Relaxed surfaces of Mn4FeGe3 (P-31m)

Miller indices refer to the conventional cell with roughly a = 7.2 Å, c = 5.0 Å. A slab's termination, or an adsorbate's site, needn't be the most stable one. Unless it was free, the lattice is the bulk crystal's, which may come from another functional.

A (10-12) slab with O added as an adsorbate (8 Fe, 24 Ge, 32 Mn and 1 O atoms, net moment 114.8 μB), relaxed in RPBE with the first 32 atoms held:
65
Lattice="7.2085 0 0 0 13.4408 0 0 0 23.0829" pbc="T T F"
Ge 2.196 11.221 5.845
Ge 1.469 4.583 5.913
Mn 3.62 13.24 6.373
Ge 6.433 8.856 6.493
Ge 4.392 2.227 6.563
Fe 0.062 6.538 6.56
Mn 4.374 10.283 6.597
Mn 6.534 3.535 6.66
Mn 1.88 2.384 7.005
Mn 1.751 9.056 6.995
Mn 7.19 11.233 7.106
Fe 3.626 4.513 7.243
Ge 2.331 6.682 7.406
Ge 1.341 13.437 7.515
Mn 6.255 0.908 7.607
Mn 4.577 7.642 7.651
Ge 5.775 5.455 8.113
Ge 5.041 12.188 8.138
Mn 0.942 4.72 8.617
Mn 2.692 11.383 8.611
Fe 3.569 0.802 8.687
Mn 0.03 7.547 8.751
Ge 2.847 3.204 9.183
Mn 5.403 3.193 9.165
Ge 0.756 9.928 9.184
Mn 5.38 9.922 9.195
Fe 7.179 12.335 9.429
Mn 3.633 5.658 9.48
Mn 0.796 1.881 9.703
Mn 2.803 8.58 9.731
Ge 5.723 0.896 10.105
Ge 5.097 7.637 10.176
Ge 2.116 13.17 10.412
Ge 1.471 6.474 10.553
Mn 6.397 5.499 10.817
Mn 4.417 12.237 10.839
Mn 3.577 1.72 11.099
Fe 0.034 8.508 11.114
Mn 1.805 4.157 11.449
Mn 1.836 10.867 11.385
Ge 6.457 10.88 11.398
Ge 4.388 4.187 11.464
Mn 7.195 13.252 11.83
Fe 3.621 6.571 11.864
Mn 4.445 9.495 11.915
Mn 6.314 2.653 11.972
Ge 2.138 8.576 12.44
Ge 1.466 1.891 12.527
Ge 5.798 7.45 12.89
Mn 2.648 13.119 12.933
Ge 4.91 0.632 13.104
Mn 0.891 6.421 13.178
Fe 3.632 2.795 13.337
Mn 0.01 9.54 13.476
Mn 5.562 5.012 13.641
Mn 5.466 11.72 13.591
Ge 2.983 5.086 13.927
Fe 7.184 0.755 14.033
Mn 2.822 10.463 14.002
Mn 0.788 3.72 14.138
Ge 0.784 11.897 14.089
Mn 3.59 7.535 14.192
O 7.197 5.392 14.569
Ge 5.72 2.627 14.66
Ge 5.011 9.55 14.726

A (10-12) slab (8 Fe, 24 Ge and 32 Mn atoms, net moment 114.7 μB), relaxed in RPBE with the first 32 atoms held:
64
Lattice="7.2085 0 0 0 13.4408 0 0 0 23.0829" pbc="T T F"
Ge 2.196 11.221 5.845
Ge 1.469 4.583 5.913
Mn 3.62 13.24 6.373
Ge 6.433 8.856 6.493
Ge 4.392 2.227 6.563
Fe 0.062 6.538 6.56
Mn 4.374 10.283 6.597
Mn 6.534 3.535 6.66
Mn 1.88 2.384 7.005
Mn 1.751 9.056 6.995
Mn 7.19 11.233 7.106
Fe 3.626 4.513 7.243
Ge 2.331 6.682 7.406
Ge 1.341 13.437 7.515
Mn 6.255 0.908 7.607
Mn 4.577 7.642 7.651
Ge 5.775 5.455 8.113
Ge 5.041 12.188 8.138
Mn 0.942 4.72 8.617
Mn 2.692 11.383 8.611
Fe 3.569 0.802 8.687
Mn 0.03 7.547 8.751
Ge 2.847 3.204 9.183
Mn 5.403 3.193 9.165
Ge 0.756 9.928 9.184
Mn 5.38 9.922 9.195
Fe 7.179 12.335 9.429
Mn 3.633 5.658 9.48
Mn 0.796 1.881 9.703
Mn 2.803 8.58 9.731
Ge 5.723 0.896 10.105
Ge 5.097 7.637 10.176
Ge 2.112 13.175 10.41
Ge 1.485 6.477 10.485
Mn 6.414 5.487 10.872
Mn 4.407 12.236 10.859
Mn 3.576 1.714 11.103
Fe 0.028 8.48 11.15
Mn 1.812 4.181 11.412
Ge 4.364 4.169 11.401
Mn 1.83 10.887 11.389
Ge 6.453 10.884 11.399
Mn 7.181 13.267 11.833
Fe 3.645 6.572 11.897
Mn 6.268 2.651 11.958
Mn 4.502 9.437 11.962
Ge 2.159 8.613 12.446
Ge 1.431 1.926 12.475
Mn 2.63 13.179 12.938
Mn 0.933 6.455 12.985
Ge 5.863 7.397 13.067
Ge 4.88 0.694 13.175
Fe 3.585 2.856 13.338
Mn 0.022 9.584 13.477
Mn 5.345 5.006 13.572
Mn 5.46 11.763 13.587
Mn 0.663 3.864 13.904
Fe 7.147 0.836 14.023
Ge 2.82 5.142 14.001
Mn 2.827 10.523 13.986
Ge 0.775 11.959 14.097
Mn 3.584 7.574 14.213
Ge 5.743 2.8 14.66
Ge 5.011 9.596 14.736
